Relaxed structures: HfCo4As2

In HfCo4As2, one As atom in 8 was replaced by Si, Ga or Sn. All runs used one cell of 28 atoms, in which the atoms and the lattice relaxed.

HfCo4As2 (P42/mnm), spin-polarized, relaxed in r2SCAN:
{"group": "P4_2/mnm", "cell": {"a": 7.014, "c": 3.768}, "sites": [["As", "4f", 0.2139, 0.7861, 0.5], ["Co", "8i", 0.0886, 0.3476, 0.5], ["Hf", "2a", 0, 0, 0]]}

Si substituting for As in HfCo4As2 (P42/mnm), 1 in 8, spin-polarized, relaxed in r2SCAN:
{"group": "Imm2", "cell": {"a": 7.513, "b": 9.875, "c": 9.909}, "sites": [["As", "2a", 0, 0, 0.7169], ["As", "2b", 0, 0.5, 0.2101], ["As", "2b", 0, 0.5, 0.7859], ["As", "8e", 0.2486, 0.2855, 0.5001], ["Co", "4d", 0, 0.2123, 0.3707], ["Co", "4d", 0, 0.2181, 0.6305], ["Co", "4d", 0, 0.2774, 0.1319], ["Co", "4d", 0, 0.2819, 0.8715], ["Co", "8e", 0.2481, 0.1271, 0.2183], ["Co", "8e", 0.2485, 0.3699, 0.2824], ["Hf", "2a", 0, 0, 0.0007], ["Hf", "2b", 0, 0.5, 0.4991], ["Hf", "4c", 0.2429, 0, 0.4966], ["Si", "2a", 0, 0, 0.2817]]}

Si substituting for As in HfCo4As2 (P42/mnm), 1 in 8, spin-polarized, relaxed in PBEsol:
{"group": "Imm2", "cell": {"a": 7.274, "b": 9.811, "c": 9.829}, "sites": [["As", "2a", 0, 0, 0.7211], ["As", "2b", 0, 0.5, 0.2169], ["As", "2b", 0, 0.5, 0.7788], ["As", "8e", 0.2493, 0.2806, 0.5004], ["Co", "4d", 0, 0.2101, 0.369], ["Co", "4d", 0, 0.2164, 0.6317], ["Co", "4d", 0, 0.2803, 0.1329], ["Co", "4d", 0, 0.2841, 0.8692], ["Co", "8e", 0.2477, 0.13, 0.2175], ["Co", "8e", 0.2486, 0.3681, 0.2842], ["Hf", "2a", 0, 0, 0.0008], ["Hf", "2b", 0, 0.5, 0.4985], ["Hf", "4c", 0.2461, 0, 0.4965], ["Si", "2a", 0, 0, 0.2772]]}

Ga substituting for As in HfCo4As2 (P42/mnm), 1 in 8, spin-polarized, relaxed in r2SCAN:
{"group": "Imm2", "cell": {"a": 7.545, "b": 9.897, "c": 9.903}, "sites": [["As", "2a", 0, 0, 0.2851], ["As", "2b", 0, 0.5, 0.2139], ["As", "2b", 0, 0.5, 0.7883], ["As", "8e", 0.2498, 0.2857, 0.5001], ["Co", "4d", 0, 0.2176, 0.3708], ["Co", "4d", 0, 0.2208, 0.6295], ["Co", "4d", 0, 0.278, 0.8682], ["Co", "4d", 0, 0.281, 0.1288], ["Co", "8e", 0.2476, 0.3697, 0.2813], ["Co", "8e", 0.2497, 0.3712, 0.7179], ["Ga", "2a", 0, 0, 0.7165], ["Hf", "2a", 0, 0, 0.0029], ["Hf", "2b", 0, 0.5, 0.4993], ["Hf", "4c", 0.2476, 0, 0.5013]]}

Ga substituting for As in HfCo4As2 (P42/mnm), 1 in 8, spin-polarized, relaxed in PBEsol:
{"group": "Imm2", "cell": {"a": 7.307, "b": 9.846, "c": 9.828}, "sites": [["As", "2a", 0, 0, 0.2806], ["As", "2b", 0, 0.5, 0.2194], ["As", "2b", 0, 0.5, 0.7817], ["As", "8e", 0.2496, 0.2803, 0.5], ["Co", "4d", 0, 0.2148, 0.3688], ["Co", "4d", 0, 0.2197, 0.6316], ["Co", "4d", 0, 0.2801, 0.867], ["Co", "4d", 0, 0.2826, 0.1309], ["Co", "8e", 0.2467, 0.3671, 0.2834], ["Co", "8e", 0.2499, 0.3689, 0.7166], ["Ga", "2a", 0, 0, 0.7189], ["Hf", "2a", 0, 0, 0.001], ["Hf", "2b", 0, 0.5, 0.501], ["Hf", "4c", 0.249, 0.5, 0.0004]]}

Sn substituting for As in HfCo4As2 (P42/mnm), 1 in 8, spin-polarized, relaxed in r2SCAN:
{"group": "Imm2", "cell": {"a": 7.624, "b": 9.952, "c": 9.963}, "sites": [["As", "2a", 0, 0, 0.7069], ["As", "2b", 0, 0.5, 0.2202], ["As", "2b", 0, 0.5, 0.7893], ["As", "8e", 0.2488, 0.214, 0.9993], ["Co", "4d", 0, 0.2183, 0.6282], ["Co", "4d", 0, 0.2316, 0.3717], ["Co", "4d", 0, 0.2796, 0.8719], ["Co", "4d", 0, 0.2808, 0.132], ["Co", "8e", 0.2386, 0.3658, 0.7172], ["Co", "8e", 0.2467, 0.1276, 0.7814], ["Hf", "2a", 0, 0, 0.9844], ["Hf", "2b", 0, 0.5, 0.5058], ["Hf", "4c", 0.2397, 0.5, 0.0055], ["Sn", "2a", 0, 0, 0.2833]]}

Sn substituting for As in HfCo4As2 (P42/mnm), 1 in 8, spin-polarized, relaxed in PBEsol:
{"group": "Imm2", "cell": {"a": 7.381, "b": 9.896, "c": 9.881}, "sites": [["As", "2a", 0, 0, 0.714], ["As", "2b", 0, 0.5, 0.226], ["As", "2b", 0, 0.5, 0.7852], ["As", "8e", 0.249, 0.2201, 0.9993], ["Co", "4d", 0, 0.2132, 0.6291], ["Co", "4d", 0, 0.2331, 0.3689], ["Co", "4d", 0, 0.2795, 0.8687], ["Co", "4d", 0, 0.2827, 0.1325], ["Co", "8e", 0.2376, 0.364, 0.7144], ["Co", "8e", 0.247, 0.13, 0.7818], ["Hf", "2a", 0, 0, 0.9886], ["Hf", "2b", 0, 0.5, 0.5051], ["Hf", "4c", 0.2371, 0.5, 0.0083], ["Sn", "2a", 0, 0, 0.2843]]}
